Relaxed surfaces of ScMnPd2 (P4/mmm)

Miller indices refer to the conventional cell with roughly a = 4.2 Å, c = 3.6 Å. A slab's termination, or an adsorbate's site, needn't be the most stable one. Unless it was free, the lattice is the bulk crystal's, which may come from another functional.

A (111) slab (10 Mn, 20 Pd and 10 Sc atoms), relaxed in r2SCAN:
40
Lattice="6.039 0 0 0 9.2978 0 0 0 24.0836" pbc="T T F"
Sc 0 0.284 7.352
Sc 3.02 4.933 7.352
Mn 3.02 0.312 7.485
Mn 0 4.961 7.485
Pd 1.513 2.613 7.576
Pd 4.526 2.613 7.576
Pd 1.507 7.262 7.576
Pd 4.532 7.262 7.576
Pd 1.469 0.402 9.733
Pd 4.57 0.402 9.733
Mn 3.02 2.741 9.749
Sc 0 2.761 9.736
Pd 1.551 5.051 9.733
Pd 4.488 5.051 9.733
Mn 0 7.39 9.749
Sc 3.02 7.409 9.736
Mn 0 0.726 12.042
Sc 3.02 0.726 12.042
Pd 1.51 3.051 12.042
Pd 4.529 3.051 12.042
Sc 0 5.375 12.042
Mn 3.02 5.375 12.042
Pd 1.51 7.7 12.042
Pd 4.529 7.7 12.042
Sc 3.02 3.341 14.347
Mn 0 3.361 14.335
Sc 0 7.99 14.347
Mn 3.02 8.01 14.335
Pd 1.469 1.051 14.351
Pd 4.57 1.051 14.351
Pd 1.551 5.7 14.351
Pd 4.488 5.7 14.351
Pd 1.507 3.489 16.508
Pd 4.532 3.489 16.508
Pd 1.513 8.137 16.508
Pd 4.526 8.137 16.508
Mn 3.02 1.141 16.599
Mn 0 5.79 16.599
Sc 0 1.169 16.732
Sc 3.02 5.818 16.732

A (100) slab (6 Mn, 12 Pd and 6 Sc atoms), relaxed in r2SCAN with the first 8 atoms held:
24
Lattice="3.5348 0 0 0 8.5405 0 0 0 25.5756" pbc="T T F"
Pd 1.767 0 11.72
Mn 0 2.135 11.72
Pd 1.767 4.27 11.72
Mn 0 6.405 11.72
Sc 0 0 13.855
Pd 1.767 2.135 13.855
Sc 0 4.27 13.855
Pd 1.767 6.405 13.855
Mn 0 2.135 7.349
Mn 0 6.405 7.349
Pd 1.767 0 7.554
Pd 1.767 4.27 7.554
Sc 0 0 9.54
Sc 0 4.27 9.54
Pd 1.767 2.135 9.588
Pd 1.767 6.405 9.588
Pd 1.767 0 16.008
Mn 0 2.135 15.992
Pd 1.767 4.27 16.008
Mn 0 6.405 15.992
Pd 1.767 2.135 17.947
Pd 1.767 6.405 17.947
Sc 0 0 18.246
Sc 0 4.27 18.246

A (101) slab (8 Mn, 16 Pd and 8 Sc atoms), relaxed in r2SCAN with the first 16 atoms held:
32
Lattice="6.9975 0 0 1.7856 6.7658 0 0 0 24.4303" pbc="T T F"
Sc 0.82 0.632 10.173
Pd 3.016 2.323 10.173
Sc 5.212 4.015 10.173
Pd 7.408 5.706 10.173
Pd 5.622 1.636 11.534
Mn 7.818 3.327 11.534
Pd 3.016 5.019 11.534
Mn 5.212 6.71 11.534
Pd 1.23 0.948 12.896
Sc 3.426 2.639 12.896
Pd 5.622 4.331 12.896
Sc 7.818 6.022 12.896
Pd 3.836 0.26 14.257
Mn 6.032 1.952 14.257
Pd 1.23 3.643 14.257
Mn 3.426 5.334 14.257
Sc 2.549 1.964 7.507
Sc 6.941 5.346 7.507
Pd 0.35 0.269 7.686
Pd 4.741 3.652 7.686
Mn 5.189 1.302 8.806
Pd 7.434 3.031 8.772
Mn 2.583 4.685 8.806
Pd 4.828 6.414 8.772
Pd 3.859 2.973 15.589
Pd 8.251 6.356 15.589
Sc 1.686 1.299 15.666
Sc 6.077 4.682 15.666
Pd 6.593 2.384 16.774
Pd 3.988 5.767 16.774
Mn 4.455 0.736 16.894
Mn 1.849 4.119 16.894

A (211) slab (14 Mn, 28 Pd and 14 Sc atoms), relaxed in r2SCAN with the first 24 atoms held:
56
Lattice="6.9975 0 0 1.6406 10.9648 0 0 0 25.8212" pbc="T T F"
Mn 0.82 0.493 10.81
Pd 1.23 3.235 10.81
Mn 1.641 5.976 10.81
Pd 2.051 8.717 10.81
Sc 3.426 1.766 11.65
Pd 3.836 4.508 11.65
Sc 4.247 7.249 11.65
Pd 4.657 9.99 11.65
Pd 5.622 0.298 12.491
Mn 6.032 3.04 12.491
Pd 6.442 5.781 12.491
Mn 6.852 8.522 12.491
Pd 1.23 1.571 13.331
Sc 1.641 4.313 13.331
Pd 2.051 7.054 13.331
Sc 2.461 9.795 13.331
Mn 3.426 0.103 14.171
Pd 3.836 2.845 14.171
Mn 4.247 5.586 14.171
Pd 4.657 8.327 14.171
Sc 6.032 1.377 15.011
Pd 6.442 4.118 15.011
Sc 6.852 6.859 15.011
Pd 7.263 9.6 15.011
Mn 4.969 1.084 7.543
Mn 5.789 6.566 7.543
Pd 5.627 3.807 7.634
Pd 6.447 9.289 7.634
Sc 0.773 2.306 8.221
Sc 1.593 7.788 8.221
Pd 1.147 5.095 8.373
Pd 1.967 10.578 8.373
Mn 3.379 3.557 9.049
Mn 4.199 9.04 9.049
Pd 2.926 0.793 9.165
Pd 3.746 6.276 9.165
Pd 5.647 1.995 9.992
Sc 6.021 4.75 9.976
Pd 6.468 7.477 9.992
Sc 6.841 10.232 9.976
Mn 1.68 2.593 15.816
Mn 2.5 8.076 15.816
Pd 2.088 5.377 15.851
Pd 2.908 10.86 15.851
Pd 3.855 1.007 16.649
Pd 4.675 6.49 16.649
Sc 4.239 3.737 16.863
Sc 5.059 9.219 16.863
Pd 6.563 2.279 17.411
Pd 7.383 7.761 17.411
Mn 6.863 5.116 17.538
Mn 7.684 10.598 17.538
Pd 1.936 3.685 18.182
Pd 2.756 9.168 18.182
Sc 1.83 0.914 18.339
Sc 2.651 6.397 18.339
